Relaxed surfaces of Ba2Sr2Bi2O (I4/mmm)

Miller indices refer to the conventional cell with roughly a = 5.2 Å, c = 18.4 Å. A slab's termination, or an adsorbate's site, needn't be the most stable one. Unless it was free, the lattice is the bulk crystal's, which may come from another functional.

A (001) slab (2 Ba, 2 Bi, 1 O and 2 Sr atoms), relaxed in r2SCAN+rVV10:
7
Lattice="5.1028 0 0 0 5.1028 0 0 0 21.8198" pbc="T T F"
Ba 0 0 7.987
Bi 2.551 2.551 8.474
O 0 0 10.91
Sr 2.551 0 10.91
Sr 0 2.551 10.91
Bi 2.551 2.551 13.346
Ba 0 0 13.832

A (001) slab with H2O added as an adsorbate (2 Ba, 2 Bi, 2 H, 2 O and 2 Sr atoms), relaxed in r2SCAN+rVV10 with the first 5 atoms held:
10
Lattice="5.1028 0 0 0 5.1028 0 0 0 21.8198" pbc="T T F"
Ba 0 0 6.737
Bi 2.551 2.551 7.224
O 0 0 9.66
Sr 2.551 0 9.66
Sr 0 2.551 9.66
Bi 2.547 2.552 12.095
Ba 0.031 0.001 12.628
H 2.931 0.781 14.489
H 2.929 4.333 14.487
O 3.431 0.005 14.807

A (001) slab with H2O added as an adsorbate (2 Ba, 2 Bi, 2 H, 2 O and 2 Sr atoms), relaxed in r2SCAN+rVV10 with the first 5 atoms held:
10
Lattice="5.1028 0 0 0 5.1028 0 0 0 21.8198" pbc="T T F"
Ba 0 0 6.737
Bi 2.551 2.551 7.224
O 0 0 9.66
Sr 2.551 0 9.66
Sr 0 2.551 9.66
Bi 2.542 2.536 12.077
Ba 0.015 0.017 12.653
H 3.414 3.492 14.428
O 3.971 4.095 14.981
H 3.343 4.572 15.533
